Relaxed crystal structures

Na2FeScO4 (P2/m), relaxed in r2SCAN+U:
{"group": "P2/m", "cell": {"a": 5.342, "b": 3.097, "c": 5.669, "beta": 108.42}, "sites": [["Fe", "1a", 0, 0, 0], ["Sc", "1e", 0.5, 0.5, 0], ["Na", "1f", 0, 0.5, 0.5], ["Na", "1g", 0.5, 0, 0.5], ["O", "2m", 0.2598, 0, 0.7954], ["O", "2n", 0.7711, 0.5, 0.796]]}

FeGe2TaO8 (Pm), relaxed in r2SCAN+U:
{"group": "Pm", "cell": {"a": 9.166, "b": 2.965, "c": 4.548, "beta": 91.11}, "sites": [["Fe", "1a", 0, 0, 0], ["Ta", "1b", 0.2735, 0.5, 0.4815], ["Ge", "1a", 0.5388, 0, -0.0108], ["Ge", "1b", 0.7718, 0.5, 0.4999], ["O", "1b", 0.1223, 0.5, 0.1957], ["O", "1b", 0.9182, 0.5, 0.7853], ["O", "1a", 0.1898, 0, 0.6942], ["O", "1a", 0.8583, 0, 0.3129], ["O", "1b", 0.4386, 0.5, 0.8073], ["O", "1b", 0.6259, 0.5, 0.1894], ["O", "1a", 0.3855, 0, 0.2859], ["O", "1a", 0.6736, 0, 0.6875]]}
